Relaxed structures: P6/mmm ScB2(11-20) on Pbcm TlF(100)

3 cells of ScB2(11-20) on 2 of TlF(100), with [1-100] along [010]; the film is strained by −1.6% and −4.7% in the plane and +0.8% along its normal. The learned potential PET-MAD placed the film on the substrate, for up to three pairs of terminations. DFT then relaxed up to 6 Å on each side of the interface, with the rest of the substrate held and the rest of the film rigid, and the same atoms of each slab alone.

The interface (48 B, 24 F, 24 Sc and 24 Tl atoms), relaxed in r2SCAN+rVV10:
120
Lattice="0 5.3555 0 -10.0876 0 0 0 0 43.2" pbc="T T F"
Tl -6.304 0.067 6.966
Tl -1.26 0.067 6.966
Tl -8.825 2.627 6.972
Tl -3.781 2.627 6.972
F -6.302 3.015 7.729
F -1.258 3.015 7.729
F -8.821 5.038 7.729
F -3.778 5.038 7.729
F -6.306 0.336 9.39
F -1.262 0.336 9.39
F -8.829 2.349 9.394
F -3.786 2.349 9.394
Tl -6.308 2.744 10.147
Tl -1.264 2.744 10.147
Tl -8.828 5.292 10.148
Tl -3.785 5.292 10.148
Tl -6.305 0.07 13.065
Tl -1.261 0.07 13.065
Tl -8.827 2.608 13.065
Tl -3.783 2.608 13.065
F -6.305 3.015 13.816
F -1.261 3.015 13.816
F -8.827 5.018 13.816
F -3.783 5.018 13.816
F -6.305 0.337 15.486
F -1.261 0.337 15.486
F -8.827 2.341 15.486
F -3.783 2.341 15.486
Tl -6.305 2.748 16.237
Tl -1.261 2.748 16.237
Tl -8.827 5.286 16.237
Tl -3.783 5.286 16.237
Tl -3.796 2.602 18.964
Tl -1.164 0.067 19.11
Tl -6.335 0.084 19.213
Tl -8.782 2.669 19.348
F -6.243 3.106 19.72
F -3.79 4.961 19.792
F -1.221 3.094 19.946
F -8.761 5.009 19.915
F -3.781 2.12 21.285
F -1.296 0.492 21.46
Tl -3.608 5.164 22.129
Tl -8.91 0.934 22.405
Tl -1.596 2.741 22.389
Tl -5.939 1.986 22.711
F -9.275 3.85 22.909
F -6.342 4.553 22.895
Sc -9.501 4.17 24.857
Sc -2.791 4.2 24.927
Sc -6.165 4.26 24.858
B -7.861 0.724 25.246
B -1.102 0.684 25.203
B -4.478 2.355 25.172
B -4.464 0.725 25.264
B -7.802 2.332 25.279
B -1.107 2.307 25.264
B -7.831 3.344 26.641
B -4.463 3.334 26.626
B -1.108 3.329 26.631
B -7.83 5.075 26.643
B -4.465 5.07 26.632
B -1.11 5.068 26.633
Sc -9.516 1.52 26.71
Sc -6.146 1.531 26.71
Sc -2.79 1.525 26.7
Sc -9.514 4.204 28.22
Sc -6.147 4.205 28.221
Sc -2.785 4.202 28.216
B -7.827 0.633 28.26
B -4.466 0.632 28.259
B -1.108 0.627 28.259
B -7.834 2.422 28.261
B -4.466 2.422 28.252
B -1.106 2.416 28.257
Sc -9.512 1.526 29.821
Sc -6.148 1.527 29.82
Sc -2.786 1.525 29.82
B -7.83 3.321 29.832
B -4.467 3.32 29.828
B -1.106 3.32 29.831
B -7.829 5.089 29.831
B -4.467 5.087 29.831
B -1.106 5.087 29.831
B -7.83 0.635 31.412
B -4.468 0.635 31.412
B -1.105 0.635 31.412
B -7.83 2.416 31.412
B -4.468 2.416 31.412
B -1.105 2.416 31.412
Sc -9.511 4.203 31.412
Sc -6.149 4.203 31.412
Sc -2.786 4.203 31.412
Sc -9.51 1.526 33
Sc -6.148 1.526 33
Sc -2.785 1.526 33
B -7.83 3.309 32.971
B -4.467 3.309 32.971
B -1.105 3.309 32.971
B -7.831 5.097 32.972
B -4.468 5.097 32.972
B -1.106 5.097 32.972
Sc -9.51 4.204 34.507
Sc -6.148 4.204 34.507
Sc -2.785 4.204 34.507
B -7.831 0.652 34.592
B -4.468 0.652 34.592
B -1.106 0.652 34.592
B -7.83 2.397 34.592
B -4.467 2.397 34.592
B -1.105 2.397 34.592
B -7.828 3.392 35.996
B -4.466 3.392 35.996
B -1.103 3.392 35.996
B -7.829 5.014 35.997
B -4.467 5.014 35.997
B -1.104 5.014 35.997
Sc -9.508 1.525 36.262
Sc -6.145 1.525 36.262
Sc -2.783 1.525 36.262

The strained slab of P6/mmm ScB2(11-20) alone (48 B and 24 Sc atoms), relaxed in r2SCAN+rVV10:
72
Lattice="0 5.3555 0 -10.0876 0 0 0 0 25.6" pbc="T T F"
Sc -9.499 4.211 7.092
Sc -6.137 4.21 7.092
Sc -2.774 4.21 7.092
B -7.818 0.718 7.387
B -4.456 0.718 7.387
B -1.093 0.718 7.387
B -7.818 2.347 7.387
B -4.456 2.347 7.387
B -1.093 2.347 7.387
B -7.818 3.341 8.804
B -4.456 3.341 8.804
B -1.093 3.34 8.804
B -7.818 5.081 8.804
B -4.456 5.081 8.804
B -1.093 5.081 8.804
Sc -9.5 1.533 8.873
Sc -6.137 1.533 8.872
Sc -2.775 1.533 8.873
B -7.818 0.638 10.431
B -4.456 0.638 10.431
B -1.093 0.638 10.43
B -7.818 2.428 10.43
B -4.456 2.428 10.43
B -1.093 2.428 10.43
Sc -9.5 4.21 10.387
Sc -6.137 4.21 10.387
Sc -2.775 4.21 10.387
Sc -9.5 1.533 11.992
Sc -6.137 1.533 11.992
Sc -2.775 1.533 11.992
B -7.818 3.327 12.003
B -4.456 3.327 12.003
B -1.093 3.327 12.003
B -7.818 5.095 12.003
B -4.456 5.095 12.003
B -1.093 5.095 12.003
B -7.819 0.643 13.586
B -4.456 0.643 13.586
B -1.094 0.643 13.586
B -7.818 2.423 13.586
B -4.456 2.423 13.586
B -1.093 2.423 13.586
Sc -9.5 4.21 13.586
Sc -6.137 4.21 13.586
Sc -2.775 4.21 13.586
B -7.818 3.317 15.145
B -4.456 3.317 15.145
B -1.093 3.317 15.145
B -7.819 5.104 15.146
B -4.457 5.104 15.146
B -1.094 5.104 15.146
Sc -9.499 1.534 15.174
Sc -6.136 1.534 15.174
Sc -2.774 1.534 15.174
Sc -9.499 4.211 16.681
Sc -6.136 4.211 16.681
Sc -2.774 4.211 16.681
B -7.819 0.659 16.766
B -4.457 0.659 16.766
B -1.094 0.659 16.766
B -7.818 2.404 16.766
B -4.455 2.404 16.766
B -1.093 2.404 16.766
B -7.817 3.399 18.17
B -4.454 3.399 18.17
B -1.092 3.399 18.17
B -7.818 5.021 18.171
B -4.455 5.021 18.171
B -1.093 5.021 18.171
Sc -9.496 1.532 18.436
Sc -6.134 1.532 18.436
Sc -2.771 1.532 18.436
